Relaxed surfaces of Y8La4Ni8Cu4Si20SeS3 (Fmm2)

Miller indices refer to the conventional cell with roughly a = 8.1 Å, b = 8.0 Å, c = 51.5 Å. A slab's termination, or an adsorbate's site, needn't be the most stable one. Unless it was free, the lattice is the bulk crystal's, which may come from another functional.

A (001) slab (4 Cu, 4 La, 8 Ni, 3 S, 1 Se, 20 Si and 8 Y atoms), relaxed in r2SCAN with the first 28 atoms held:
48
Lattice="5.676 0 0 -0.0488 5.6758 0 0 0 39.131" pbc="T T F"
Ni 2.838 0 12.645
Ni -0.024 2.838 12.645
Y 0 0 13.895
Y 2.814 2.838 13.904
Si 2.838 0 14.913
Si -0.024 2.838 14.913
Si 4.245 1.418 16.232
Si 1.382 4.257 16.232
Y 1.407 1.419 17.297
Y 4.22 4.256 17.297
Ni 4.245 1.419 18.481
Ni 1.382 4.257 18.481
Si 0 0 19.618
Si 2.838 0 19.613
Si -0.024 2.838 19.613
Si 2.814 2.838 19.617
Ni 1.407 1.419 20.748
Ni 4.22 4.257 20.748
Y 4.245 1.419 21.933
Y 1.382 4.257 21.933
Si 1.407 1.42 22.998
Si 4.22 4.256 22.998
Si 0 0 24.313
Si 2.814 2.838 24.32
Y 2.838 0 25.333
Y -0.024 2.838 25.333
Ni 0 0 26.579
Ni 2.814 2.838 26.591
Se 0 0 7.719
S 2.814 2.838 7.938
La 2.838 0 8.862
La -0.024 2.838 8.862
Cu 0 0 10.188
Cu 2.814 2.838 10.233
Si 1.4 1.412 11.496
Si 4.252 1.412 11.49
Si 1.375 4.264 11.49
Si 4.228 4.264 11.496
Si 1.405 1.417 27.742
Si 4.247 1.417 27.736
Si 1.38 4.259 27.736
Si 4.222 4.259 27.742
Cu 2.838 0 29.019
Cu -0.024 2.838 29.019
La 0 0 30.388
La 2.814 2.838 30.387
S 2.838 0 31.323
S -0.024 2.838 31.323

A (113) slab (16 Cu, 16 La, 32 Ni, 12 S, 4 Se, 80 Si and 32 Y atoms), relaxed in r2SCAN with the first 76 atoms held:
192
Lattice="11.352 0 0 -2.7648 27.0704 0 0 0 26.4168" pbc="T T F"
La 2.862 11.131 11.213
La 8.538 11.131 11.213
Y 0.049 20.756 11.412
Y 5.725 20.756 11.412
S 0.024 11.994 11.499
S 5.7 11.994 11.499
Ni 1.48 25.547 11.505
Ni 7.156 25.547 11.505
Si 1.426 8.157 11.727
Si 4.274 8.162 11.729
Si 7.102 8.157 11.727
Si 9.95 8.162 11.729
Si 2.887 21.714 11.73
Si 8.563 21.714 11.73
Si 0 4.459 11.992
Si 5.676 4.459 11.992
Si -1.374 18.017 11.991
Si 1.447 18.024 11.993
Si 4.302 18.017 11.991
Si 7.123 18.024 11.993
Ni 1.407 0.629 12.218
Ni 7.083 0.629 12.218
Se 2.862 14.088 12.193
Se 8.538 14.088 12.193
Y 2.838 5.427 12.313
Y 8.514 5.427 12.313
La 0.024 15.007 12.497
La 5.7 15.007 12.497
Y 4.245 1.753 12.59
Y 9.921 1.753 12.59
Ni 0 6.61 12.705
Ni 5.676 6.61 12.705
Si 1.407 2.764 12.926
Si 7.083 2.764 12.926
Cu 2.862 16.411 12.962
Cu 8.538 16.411 12.962
Si 0.049 26.179 13.209
Si 2.887 26.175 13.208
Si 5.725 26.179 13.209
Si 8.563 26.175 13.208
Cu 2.838 8.909 13.467
Cu 8.514 8.909 13.467
Si -1.383 22.519 13.492
Si 4.293 22.519 13.492
Ni 0.024 18.668 13.71
Ni 5.7 18.668 13.71
Y 1.455 23.531 13.826
Y 7.131 23.531 13.826
La 0 10.341 13.941
La 5.676 10.341 13.941
Y 2.862 19.854 14.103
Y 8.538 19.854 14.103
S 2.838 11.102 14.193
S 8.514 11.102 14.193
Ni -1.383 24.655 14.199
Ni 4.293 24.655 14.199
Si 1.402 7.272 14.414
Si 4.25 7.267 14.412
Si 7.078 7.272 14.414
Si 9.925 7.267 14.412
Si 0.024 20.822 14.424
Si 5.7 20.822 14.424
Si 2.814 3.573 14.688
Si 8.49 3.573 14.688
Si -1.399 17.126 14.703
Si 1.423 17.12 14.701
Si 4.277 17.126 14.703
Si 7.099 17.12 14.701
S 0 13.284 14.916
S 5.676 13.284 14.916
Ni 1.455 26.807 14.912
Ni 7.131 26.807 14.912
Y -0.024 4.535 15.007
Y 5.652 4.535 15.007
La 2.838 14.115 15.191
La 8.514 14.115 15.191
Si 3.024 0.682 8.034
Si 5.517 0.687 8.036
Si 4.345 24.171 8.148
Si -1.438 24.136 8.181
Cu 2.859 10.463 8.307
Cu 8.538 10.472 8.309
S 2.861 12.735 8.528
S 8.538 12.742 8.528
Y 1.535 25.134 8.51
Y 7.189 25.277 8.581
La 0.023 12.168 8.698
La 5.698 12.17 8.697
Ni 0.062 20.262 8.756
Ni 5.744 20.281 8.756
Y 8.621 21.533 8.84
Y 2.959 21.553 8.844
Ni -1.265 26.282 8.808
Ni 4.308 26.318 8.795
Si 0.096 22.505 8.897
Si 5.799 22.517 8.937
Si 1.242 8.978 9.051
Si 4.475 8.989 9.059
Si 6.936 8.973 9.06
Si 10.136 8.977 9.057
Si 2.816 5.334 9.364
Si 8.48 5.287 9.378
S 0.039 15.081 9.435
S 5.711 15.071 9.437
Si -1.603 18.839 9.383
Si 4.086 18.844 9.388
Si 7.377 18.844 9.378
Si 1.714 18.859 9.381
Ni 9.947 1.445 9.735
Ni 4.281 1.624 9.675
Y 0.039 6.317 9.691
Y 5.713 6.329 9.691
La 2.88 15.82 9.719
La 8.555 15.818 9.718
Y 1.493 2.613 9.865
Y 7.116 2.606 9.872
Ni 2.865 7.525 9.958
Ni 8.544 7.494 9.961
Cu 0.052 17.326 10.043
Si 9.992 3.646 10.094
Cu 5.727 17.31 10.059
Si 4.28 3.737 10.213
Si -2.667 27.032 10.457
Si 5.677 27.034 10.466
Si 0.094 27.062 10.502
Si 2.915 27.053 10.505
Si 1.46 23.378 10.832
Si 7.145 23.4 10.818
Cu 0.02 9.818 10.914
Cu 5.703 9.82 10.918
Ni 2.881 19.592 11.234
Ni 8.553 19.59 11.229
Y -1.336 24.403 11.167
Y 4.327 24.403 11.167
Ni 2.824 5.697 15.181
Ni 8.497 5.695 15.176
Y 1.36 0.883 15.25
Y 7.049 0.883 15.25
Cu 0.004 15.453 15.5
Cu 5.673 15.452 15.496
Si 4.231 1.886 15.598
Si 9.917 1.908 15.584
Si 5.696 25.304 15.912
Si 8.518 25.295 15.915
Si -0.076 25.326 15.961
Si 2.936 25.322 15.952
Si 7.097 21.55 16.199
Cu 5.65 7.981 16.341
Si 1.384 21.641 16.321
Cu -0.027 7.965 16.355
Ni 2.833 17.797 16.457
Ni 8.512 17.769 16.458
Y 4.259 22.681 16.544
La 2.823 9.473 16.645
La 8.497 9.472 16.644
Y -1.47 22.674 16.551
Y -0.014 18.979 16.731
Y 5.664 18.967 16.732
Ni 7.094 23.661 16.741
Ni 1.429 23.841 16.678
S -0.014 10.216 16.941
S 5.666 10.226 16.939
Si 3.999 6.447 17.03
Si 7.29 6.447 17.019
Si 9.663 6.433 17.026
Si 1.626 6.452 17.024
Si 2.898 20.004 17.04
Si 8.562 19.959 17.054
Si -1.219 16.309 17.345
Si 1.238 16.309 17.34
Si 4.444 16.313 17.337
Si 6.905 16.297 17.336
Si -0.073 2.785 17.521
Si 5.576 2.773 17.481
Y 8.416 3.738 17.571
Y 2.754 3.758 17.575
Ni 4.304 26.043 17.621
Ni -1.477 26.078 17.609
Ni -0.037 5.03 17.658
Ni 5.632 5.012 17.658
La 0.003 13.17 17.739
La 5.679 13.167 17.738
Y 4.187 0.01 17.835
Y 9.841 0.155 17.907
Se 2.84 12.443 18.1
Se 8.516 12.448 18.098
Cu 2.839 14.849 18.117
Cu 8.519 14.856 18.119
Si 1.462 1.154 18.236
Si 7.03 1.119 18.269
Si 5.86 24.601 18.38
Si 8.351 24.606 18.381

A (115) slab (12 Cu, 12 La, 24 Ni, 9 S, 3 Se, 60 Si and 24 Y atoms), relaxed in r2SCAN with the first 50 atoms held:
144
Lattice="5.676 0 0 -2.716 29.3541 0 0 0 29.8343" pbc="T T F"
Ni 2.862 7.478 12.077
Ni 0.073 20.508 12.789
Ni 1.407 0.305 12.98
S 0.049 14.994 12.986
Cu 0.024 9.588 13.242
Si -1.334 24.334 13.281
La 2.887 15.76 13.409
Y 2.911 21.602 13.393
Si 0 4.112 13.461
Si -1.35 18.81 13.481
Si 1.472 18.804 13.478
Y 4.245 1.342 13.552
Si 0.098 27.983 13.675
Si 2.936 27.98 13.673
Y 1.504 25.267 13.795
Si 1.426 7.796 13.879
Si 4.274 7.8 13.882
La 2.862 10.813 13.919
Si 0.073 22.494 13.885
Y 2.838 5.005 13.953
Si 1.407 2.275 14.067
Cu 0.049 17.013 14.101
S 0.024 11.61 14.359
Ni -1.334 26.303 14.368
Ni 0 6.096 14.556
Ni 2.887 19.136 15.273
Se 2.862 13.541 15.425
Ni 1.504 28.288 15.464
Cu 2.838 8.216 15.727
Si 1.481 22.963 15.764
Si 2.814 2.746 15.948
La 0.024 14.388 15.893
Si -1.374 17.44 15.948
Y 0.049 20.239 15.882
Si 1.447 17.446 15.951
Y -1.334 29.325 16.036
Si 0.073 26.608 16.157
Si 2.911 26.612 16.159
Y -1.358 23.895 16.28
Y -0.024 3.633 16.438
Si 1.402 6.433 16.358
Si 4.25 6.428 16.355
Si 2.887 21.122 16.37
La 0 9.537 16.456
Si 4.22 0.903 16.551
Cu 2.862 15.683 16.608
S 2.838 10.238 16.843
Ni 1.48 24.932 16.852
Ni 2.814 4.734 17.046
Ni 0.024 17.764 17.757
S 0.086 17.914 7.952
Ni 0.113 23.081 8.194
Si -1.342 26.975 8.34
Ni 1.448 2.76 8.364
La 2.926 18.691 8.391
Si -0.027 6.661 8.542
Cu 0.045 11.859 8.492
Si 1.766 21.615 8.546
Si -1.557 21.613 8.561
Y 2.989 24.316 8.56
Si 3.081 1.272 8.729
Si 5.49 1.262 8.723
Y 4.321 4.012 8.707
Cu 0.097 20.007 8.804
Si 0.147 25.226 8.814
Si 1.677 10.328 8.935
Si 4.088 10.318 8.923
Y 1.574 27.91 8.892
Si 1.481 4.922 8.968
Y 2.903 7.609 9.046
La 2.88 13.405 8.987
S 0.043 14.03 9.044
Ni -1.261 29.055 9.243
Ni 0.058 8.72 9.496
Se 2.907 16.301 10.275
Ni 2.925 21.886 10.526
Ni 4.282 1.665 10.663
La 0.072 17.211 10.823
Si 1.509 25.693 10.818
Cu 2.889 10.909 10.913
Si -1.241 20.22 10.894
Si 1.406 20.22 10.899
Y 0.096 22.968 10.933
Si 2.842 5.445 10.993
Si 0.068 -0.001 11.139
Si 2.789 0.005 11.144
Y 1.441 2.695 11.088
Si 4.365 9.137 11.344
Y -1.294 26.631 11.335
Si 1.393 9.148 11.355
Y 0.036 6.339 11.508
La 0.044 12.316 11.542
Cu 2.915 18.518 11.547
Si 2.912 23.883 11.47
Si 4.248 3.638 11.643
S 2.883 13.01 11.804
Ni 1.527 27.708 11.842
S 0.003 12.214 18.012
Ni -1.357 26.888 17.992
Si -1.363 21.596 18.191
Cu -0.027 6.79 18.284
Y 2.85 18.89 18.325
Si -0.026 1.362 18.36
La 2.842 12.938 18.351
Si -1.47 16.092 18.494
Si 1.485 16.081 18.483
Y 1.465 27.965 18.497
Y 1.445 22.541 18.744
Si 0.097 25.235 18.689
Si 2.819 25.241 18.694
Si 0.043 19.788 18.845
Y 2.789 2.289 18.896
Si 1.465 5.047 18.911
Si 4.143 5.047 18.915
Cu -0.003 14.313 18.906
La 2.816 8.097 19.024
Si -1.338 28.908 19.014
Ni -1.395 23.572 19.168
Ni -0.039 3.366 19.293
S -0.019 8.868 19.475
Ni 2.83 16.496 20.341
Ni 1.432 25.549 20.589
La 0.006 11.775 20.81
Y -0.014 17.608 20.791
Se 2.843 10.992 20.93
Si -1.207 14.881 20.894
Si 1.217 14.871 20.879
Si 1.405 20.308 20.867
Y -1.403 26.691 20.942
Si 2.739 0.032 21.018
Cu 2.789 5.263 20.994
Y -1.436 21.223 21.126
Si -0.193 23.969 21.101
Si 3.07 23.98 21.107
Y 5.573 0.947 21.268
Si 1.119 3.657 21.273
Si 4.444 3.659 21.256
Si 2.913 18.564 21.288
La -0.038 6.608 21.392
Cu 2.844 13.338 21.37
Ni 1.44 22.473 21.465
Si 1.512 27.635 21.491
Ni 2.773 2.186 21.627
S 2.801 7.345 21.869

A (115) slab (12 Cu, 12 La, 24 Ni, 9 S, 3 Se, 60 Si and 24 Y atoms), relaxed in r2SCAN with the first 50 atoms held:
144
Lattice="5.676 0 0 -2.716 29.3541 0 0 0 29.8287" pbc="T T F"
Ni 0.049 8.839 12.072
Ni 2.936 21.88 12.789
Se 2.911 16.284 12.941
Ni 4.269 1.677 12.979
Cu 2.887 10.96 13.242
Si 1.529 25.706 13.28
La 0.073 17.132 13.409
Y 0.098 22.982 13.397
Si 2.862 5.49 13.464
Si -1.325 20.184 13.464
Si 1.496 20.19 13.467
Y 1.431 2.714 13.552
Si 0 0.002 13.675
Si 2.838 -0.002 13.673
Y -1.309 26.638 13.796
Si 1.451 9.177 13.873
Si 4.298 9.172 13.871
Si 2.936 23.866 13.885
Y 0.024 6.377 13.953
La 0.049 12.28 13.972
Si 4.269 3.647 14.066
Cu 2.911 18.427 14.124
S 2.887 12.982 14.359
Ni 1.529 27.675 14.368
Ni 2.862 7.478 14.561
Ni 0.073 20.508 15.273
Ni 1.407 0.305 15.464
S 0.049 14.994 15.47
Cu 0.024 9.588 15.727
Si -1.334 24.334 15.765
Si 0 4.112 15.945
La 2.887 15.76 15.893
Y 2.911 21.602 15.877
Y 4.245 1.342 16.036
Si -1.35 18.81 15.966
Si 1.472 18.804 15.962
Si 0.098 27.983 16.159
Si 2.936 27.98 16.157
Y 1.504 25.267 16.279
Y 2.838 5.005 16.438
Si 1.426 7.796 16.363
Si 4.274 7.8 16.366
La 2.862 10.813 16.403
Si 0.073 22.494 16.37
Si 1.407 2.275 16.552
Cu 0.049 17.013 16.585
S 0.024 11.61 16.843
Ni -1.334 26.303 16.852
Ni 0 6.096 17.04
Ni 2.887 19.136 17.757
Se 2.95 19.187 7.768
Ni 2.976 24.436 8.203
Si 1.522 28.338 8.341
Ni 4.31 4.14 8.364
La 0.112 20.04 8.423
Si 2.836 8.051 8.547
Cu 2.906 13.3 8.481
Si -1.046 22.968 8.548
Si 1.305 22.967 8.565
Y 0.177 25.674 8.56
Si 0.266 2.646 8.731
Si 2.679 2.634 8.724
Y 1.508 5.39 8.705
Cu 2.961 21.358 8.806
Si 3.01 26.587 8.814
Si 1.282 11.732 8.927
Si 4.531 11.742 8.942
Y -1.239 29.279 8.891
Si 4.342 6.305 8.964
Y 0.087 9.01 9.044
La 0.067 14.904 9.072
S 2.906 15.473 9.093
Ni 4.318 1.067 9.243
Ni 2.919 10.118 9.501
S 0.092 17.751 10.342
Ni 0.112 23.238 10.532
Ni 1.469 3.039 10.664
La 2.933 18.516 10.78
Si -1.303 27.058 10.817
Cu 0.075 12.277 10.927
Si -1.404 21.563 10.907
Si 1.619 21.563 10.902
Y 2.959 24.327 10.934
Si 0.031 6.819 10.983
Si -0.023 1.376 11.143
Si 2.93 1.37 11.138
Y 4.304 4.069 11.086
Y 1.569 28 11.334
Si 1.545 10.507 11.353
Si 4.261 10.518 11.364
Y 2.899 7.714 11.508
La 2.906 13.57 11.482
Cu 0.101 19.832 11.533
Si 0.099 25.244 11.468
Si 1.435 5.013 11.642
S 0.069 14.376 11.829
Ni -1.286 29.076 11.841
Se 2.867 13.505 17.985
Ni 1.505 28.26 17.992
Si 1.502 22.967 18.19
Cu 2.834 8.154 18.297
La 0.029 14.355 18.332
Y 0.037 20.267 18.329
Si 2.837 2.735 18.361
Si -1.317 17.458 18.47
Si 1.382 17.469 18.481
Y -1.349 29.337 18.498
Y -1.368 23.911 18.747
Si 0.006 26.611 18.694
Si 2.959 26.606 18.69
Si 2.904 21.157 18.847
Y -0.023 3.658 18.895
Si 1.324 6.42 18.918
Si 4.333 6.42 18.912
Cu 2.862 15.719 18.943
Si 4.24 0.925 19.015
La 0.002 9.513 19.045
Ni 1.467 24.942 19.168
Ni 2.824 4.74 19.295
S 2.843 10.236 19.499
Ni 0.017 17.856 20.34
Ni -1.381 26.92 20.589
S 0.03 12.501 20.759
Y 2.85 18.964 20.786
La 2.869 13.105 20.865
Si 1.652 16.245 20.937
Si 4.083 16.234 20.923
Si -1.407 21.672 20.87
Y 1.46 28.06 20.942
Si -0.074 1.404 21.019
Cu -0.024 6.659 20.993
Y 1.428 22.59 21.126
Si 0.256 25.348 21.108
Si 2.671 25.338 21.101
Y 2.759 2.324 21.269
Si 1.626 5.038 21.254
Si 3.987 5.037 21.271
Si 0.1 19.927 21.287
La 2.824 7.975 21.401
Cu 0.03 14.676 21.358
Ni -1.374 23.839 21.467
Si -1.301 29.006 21.49
Ni -0.041 3.558 21.625
S -0.012 8.746 21.875

A (114) slab (16 Cu, 16 La, 32 Ni, 12 S, 4 Se, 80 Si and 32 Y atoms), relaxed in r2SCAN with the first 84 atoms held:
192
Lattice="5.676 0 0 0.1952 56.1847 0 0 0 26.2411" pbc="T T F"
Si 0.049 6.591 11.117
Si 0.146 34.688 11.12
Si 1.475 10.296 11.208
Si 4.323 10.301 11.211
Si 1.582 38.393 11.2
Si 4.411 38.398 11.202
S 0.073 14.138 11.349
S 0.171 42.23 11.349
Y 4.294 3.839 11.453
Y 2.887 7.523 11.529
Y 4.391 31.932 11.453
Y 2.984 35.615 11.529
Ni 2.936 21.716 11.594
Ni 3.033 49.808 11.594
Si 1.529 25.571 11.745
Si 1.626 53.663 11.746
Si 0.024 1.144 11.814
Si 2.862 1.148 11.816
Si 0.122 29.237 11.814
Si 2.96 29.241 11.816
Si 1.456 4.814 11.884
Si 1.553 32.907 11.883
Ni 0.049 8.663 12.033
Ni 0.146 36.766 12.038
Y 0.098 22.868 12.103
Y 0.195 50.951 12.099
Se 2.911 16.156 12.24
Y 4.367 26.545 12.176
Y 4.464 54.637 12.176
S 3.009 44.333 12.278
Si 1.496 20.092 12.419
Si 4.351 20.086 12.417
Si 1.61 48.178 12.434
Si 4.432 48.172 12.432
Si 2.936 23.791 12.511
Si 3.033 51.883 12.511
La 0.073 17.041 12.632
La 0.171 45.134 12.632
Ni 1.529 27.628 12.654
Ni 1.626 55.72 12.655
Cu 2.887 10.879 13.012
Cu 2.984 38.971 13.012
Cu 2.911 18.395 13.229
Cu 3.009 46.443 13.21
Ni 4.269 1.609 13.57
La 0.049 12.259 13.621
Ni 4.367 29.702 13.571
La 0.146 40.251 13.577
Si 2.862 5.449 13.716
Si 2.96 33.536 13.713
Si 1.451 9.158 13.798
Si 4.298 9.153 13.796
Si 1.558 37.247 13.806
Si 4.386 37.242 13.804
S 2.887 12.991 13.945
S 2.984 41.084 13.945
Y 1.431 2.693 14.049
Y 1.529 30.785 14.049
Y 0.024 6.376 14.125
Y 0.122 34.469 14.125
Ni 0.073 20.569 14.19
Ni 0.171 48.661 14.19
Si 4.342 24.424 14.342
Si 4.441 52.517 14.341
Si 0 0.002 14.412
Si 2.838 -0.003 14.41
Si 0.098 28.093 14.411
Si 2.936 28.09 14.41
Si 4.269 3.667 14.479
Si 4.367 31.759 14.48
Ni 2.862 7.527 14.633
Ni 2.96 35.609 14.629
Y 2.911 21.712 14.695
Y 3.009 49.813 14.699
Y 1.504 25.398 14.772
Se 5.822 43.101 14.836
Y 1.602 53.49 14.772
S 5.725 15.094 14.874
Si 1.472 18.933 15.027
Si 4.326 18.939 15.03
Si 1.586 47.032 15.012
Si 4.407 47.038 15.015
Si 5.749 22.644 15.107
Si 5.847 50.737 15.107
Cu 2.908 12.892 8.068
Cu 3.006 40.919 8.088
S 2.907 15.134 8.466
La 0.165 42.546 8.519
S 3.005 43.143 8.471
Si 2.853 7.615 8.589
La 0.068 14.58 8.581
Si 2.948 35.693 8.586
Ni 4.301 3.684 8.748
Si 1.302 11.327 8.655
Si 4.514 11.34 8.665
Si 1.389 39.386 8.658
Si 4.622 39.398 8.667
Ni 4.398 31.768 8.751
Y 1.516 4.953 8.958
Y 0.088 8.624 8.995
Y 1.612 33.038 8.959
Y 0.187 36.694 8.997
Si 0.247 2.209 9.249
Si 4.353 5.897 9.15
Si 4.341 26.614 9.203
Si 4.45 33.981 9.152
Si 4.44 54.715 9.2
Si 2.683 2.195 9.251
Si 0.345 30.294 9.251
Si 2.78 30.281 9.254
Ni 0.219 50.807 9.35
Ni 2.917 9.758 9.396
Ni 0.123 22.708 9.36
Ni 3.015 37.829 9.391
Se 0.185 45.49 9.457
S 0.085 17.38 9.607
Y 2.999 23.919 9.592
Y 3.095 52.036 9.59
Si 1.732 21.157 9.741
Y 1.57 27.609 9.656
Si 1.855 49.296 9.701
Si 4.245 49.293 9.725
Y 1.668 55.708 9.658
Si 4.17 21.157 9.759
Si 0.155 24.899 9.795
Si 0.253 52.998 9.794
La 2.93 18.183 9.947
Ni 4.307 0.684 9.955
Ni 4.403 28.77 9.956
La 3.027 46.33 10.017
Cu 0.101 19.567 10.434
Cu 0.202 47.761 10.447
Cu 0.072 12.03 10.572
Cu 0.17 40.126 10.565
La 2.908 13.318 11.022
Ni 1.456 2.77 11.132
Ni 1.553 30.862 11.133
La 3.006 41.525 11.079
Ni 4.342 26.468 15.093
Ni 4.441 54.56 15.093
La 2.889 15.833 15.21
La 2.987 43.964 15.189
Cu 5.725 17.194 15.651
Cu 5.823 45.324 15.679
Cu 5.697 9.683 15.775
Cu 5.794 37.762 15.798
La 2.869 11.071 16.237
La 2.968 39.205 16.24
Ni 1.394 0.47 16.269
Ni 1.492 28.565 16.269
Si 5.641 4.343 16.432
Si 5.74 32.441 16.434
Si 1.625 8.091 16.461
Si 4.069 8.092 16.479
Si 1.733 36.181 16.462
Si 4.156 36.182 16.481
Y 4.228 1.627 16.57
Y 2.798 5.326 16.634
S 5.713 11.876 16.582
Y 4.326 29.723 16.57
Y 2.897 33.416 16.633
S 5.811 39.949 16.626
Ni 2.881 19.483 16.835
Ni 2.978 47.56 16.837
Ni 5.674 6.537 16.866
Ni 5.772 34.639 16.865
Si 1.457 2.628 17.022
Si 3.114 27.05 16.972
Si 5.552 27.035 16.975
Si 1.555 30.724 17.023
Si 3.211 55.137 16.971
Si 5.651 55.124 16.975
Si 1.444 23.343 17.075
Si 1.543 51.427 17.078
Y 5.71 20.619 17.236
Y 5.809 48.692 17.228
Y 4.282 24.289 17.267
Y 4.381 52.375 17.266
Si 1.285 17.894 17.546
Ni 1.499 25.557 17.474
Ni 1.596 53.642 17.475
Si 4.497 17.906 17.557
Si 2.946 21.627 17.637
Si 1.384 45.977 17.591
Si 4.593 45.991 17.602
Si 3.044 49.708 17.638
La 0.054 14.704 17.675
La 0.151 42.757 17.726
S 2.988 42.18 17.755
Se 2.891 13.967 17.961
Cu 2.891 16.368 18.176
Cu 2.989 44.422 18.162

A (113) slab (16 Cu, 16 La, 32 Ni, 12 S, 4 Se, 80 Si and 32 Y atoms), relaxed in r2SCAN with the first 76 atoms held:
192
Lattice="11.352 0 0 -2.7648 27.0704 0 0 0 26.417" pbc="T T F"
La 0 10.341 11.247
La 5.676 10.341 11.247
Y 2.862 19.854 11.409
Y 8.538 19.854 11.409
S 2.838 11.102 11.499
S 8.514 11.102 11.499
Ni -1.383 24.655 11.505
Ni 4.293 24.655 11.505
Si 1.402 7.272 11.72
Si 4.25 7.267 11.718
Si 7.078 7.272 11.72
Si 9.925 7.267 11.718
Si 0.024 20.822 11.73
Si 5.7 20.822 11.73
Si 2.814 3.573 11.994
Si 8.49 3.573 11.994
Si -1.399 17.126 12.009
Si 1.423 17.12 12.007
Si 4.277 17.126 12.009
Si 7.099 17.12 12.007
S 0 13.284 12.222
S 5.676 13.284 12.222
Ni 1.455 26.807 12.218
Ni 7.131 26.807 12.218
Y -0.024 4.535 12.313
Y 5.652 4.535 12.313
La 2.838 14.115 12.497
La 8.514 14.115 12.497
Y 1.382 0.86 12.59
Y 7.058 0.86 12.59
Ni 2.814 5.728 12.708
Ni 8.49 5.728 12.708
Si 4.22 1.872 12.925
Si 9.896 1.872 12.925
Cu 0 15.474 12.947
Cu 5.676 15.474 12.947
Si 0.024 25.283 13.208
Si 2.862 25.287 13.209
Si 5.7 25.283 13.208
Si 8.538 25.287 13.209
Cu -0.024 8.017 13.467
Cu 5.652 8.017 13.467
Si 1.432 21.627 13.491
Si 7.108 21.627 13.491
Ni 2.838 17.775 13.71
Ni 8.514 17.775 13.71
Y -1.406 22.638 13.827
Y 4.27 22.638 13.827
La 2.814 9.345 13.907
La 8.49 9.345 13.907
Y 0 18.971 14.106
Y 5.676 18.971 14.106
S -0.024 10.209 14.193
S 5.652 10.209 14.193
Ni 1.431 23.762 14.199
Ni 7.107 23.762 14.199
Si 1.378 6.372 14.421
Si 4.225 6.377 14.423
Si 7.054 6.372 14.421
Si 9.901 6.377 14.423
Si 2.838 19.929 14.424
Si 8.514 19.929 14.424
Si -0.049 2.674 14.686
Si 5.627 2.674 14.686
Si -1.423 16.232 14.685
Si 1.399 16.239 14.687
Si 4.253 16.232 14.685
Si 7.074 16.239 14.687
Se 2.814 12.303 14.887
Se 8.49 12.303 14.887
Ni -1.407 25.914 14.912
Ni 4.269 25.914 14.912
Y 2.789 3.642 15.007
Y 8.465 3.642 15.007
La -0.024 13.222 15.191
La 5.652 13.222 15.191
Si 7.14 23.315 8.122
Si 0.259 26.942 8.085
Si 2.742 26.937 8.082
Si 1.412 23.116 8.158
Cu 0.007 9.518 8.335
Cu 5.68 9.516 8.332
S 0.001 11.775 8.547
S 5.676 11.773 8.549
Y -1.331 24.411 8.515
Y 4.327 24.392 8.54
La 8.514 11.146 8.648
La 2.837 11.153 8.649
Ni 8.55 19.402 8.743
Ni 2.887 19.318 8.757
Y 0.073 20.623 8.839
Y 5.786 20.671 8.841
Ni 1.5 25.186 8.844
Si 2.952 21.561 8.902
Si 8.606 21.646 8.905
Ni 7.176 25.373 8.956
Si 1.616 8.055 9.063
Si 4.057 8.057 9.068
Si 7.298 8.061 9.059
Si 9.739 8.055 9.068
Se 2.853 14.19 9.269
Se 8.528 14.173 9.273
Si -0.056 4.391 9.371
Si 5.646 4.421 9.383
Si -1.157 17.978 9.363
Si 1.186 17.966 9.375
Si 4.569 17.974 9.364
Si 6.905 17.978 9.382
Ni 1.489 0.605 9.558
Ni 7.046 0.598 9.558
Y 2.859 5.412 9.699
Y 8.536 5.412 9.689
La 0.016 14.953 9.789
La 5.694 14.955 9.788
Y 9.962 1.724 9.948
Y 4.289 1.813 9.953
Ni 0.007 6.59 9.958
Ni 5.687 6.609 9.959
Cu 2.871 16.521 10.048
Si 1.409 2.766 10.149
Si 7.149 2.771 10.095
Cu 8.547 16.48 10.085
Si 0.122 26.117 10.504
Si 2.839 26.137 10.505
Si 5.73 26.188 10.476
Si 8.601 26.199 10.474
Si -1.395 22.499 10.805
Si 4.291 22.49 10.802
Cu 2.833 8.929 10.912
Cu 8.512 8.929 10.911
Ni 0.012 18.699 11.239
Ni 5.695 18.701 11.241
Y 1.475 23.476 11.175
Y 7.15 23.523 11.172
Y 9.852 0.023 15.242
Ni -0.037 4.797 15.18
Ni 5.632 4.795 15.179
Y 1.413 27.046 15.245
Cu 2.816 14.6 15.526
Cu 8.494 14.6 15.526
Si 1.371 1.002 15.614
Si 7.037 1.01 15.618
Si -0.038 24.368 15.946
Si 2.833 24.378 15.945
Si 5.724 24.431 15.913
Si 8.442 24.45 15.913
Si -1.433 20.721 16.276
Si 4.178 20.714 16.329
Cu 2.781 7.093 16.352
Cu 8.458 7.057 16.387
Ni -0.03 16.874 16.466
Ni 5.642 16.857 16.465
Y 7.037 21.676 16.467
Y 1.365 21.766 16.468
La -0.04 8.635 16.648
La 5.634 8.635 16.649
Y 2.795 18.052 16.732
Y 8.472 18.052 16.721
Ni -1.514 22.886 16.859
Ni 4.283 22.893 16.858
Si 1.141 5.557 17.033
Si 4.414 5.555 17.016
Si 6.767 5.564 17.031
Si 10.132 5.568 17.022
S 2.8 9.322 16.982
S 8.475 9.306 16.987
Si 0.03 19.085 17.046
Si 5.679 19.055 17.034
Si 1.581 15.405 17.392
Si 4.042 15.398 17.398
Si 7.26 15.403 17.391
Si 9.721 15.404 17.394
Si 2.722 1.868 17.513
Si 8.374 1.952 17.519
Ni 1.387 25.209 17.459
Y -0.1 2.9 17.575
Y 5.541 2.852 17.573
Ni 7.064 25.391 17.573
Ni 2.776 4.117 17.668
Ni 8.438 4.2 17.655
La 2.813 12.243 17.8
La 8.489 12.237 17.799
S -0.026 11.642 17.886
S 5.651 11.641 17.883
Y -1.459 26.163 17.9
Y 4.238 26.182 17.876
Cu -0.031 13.91 18.114
Cu 5.648 13.91 18.117
Si 4.188 0.197 18.294
Si 9.918 0.395 18.254
Si 5.823 23.634 18.33
Si 8.303 23.629 18.327
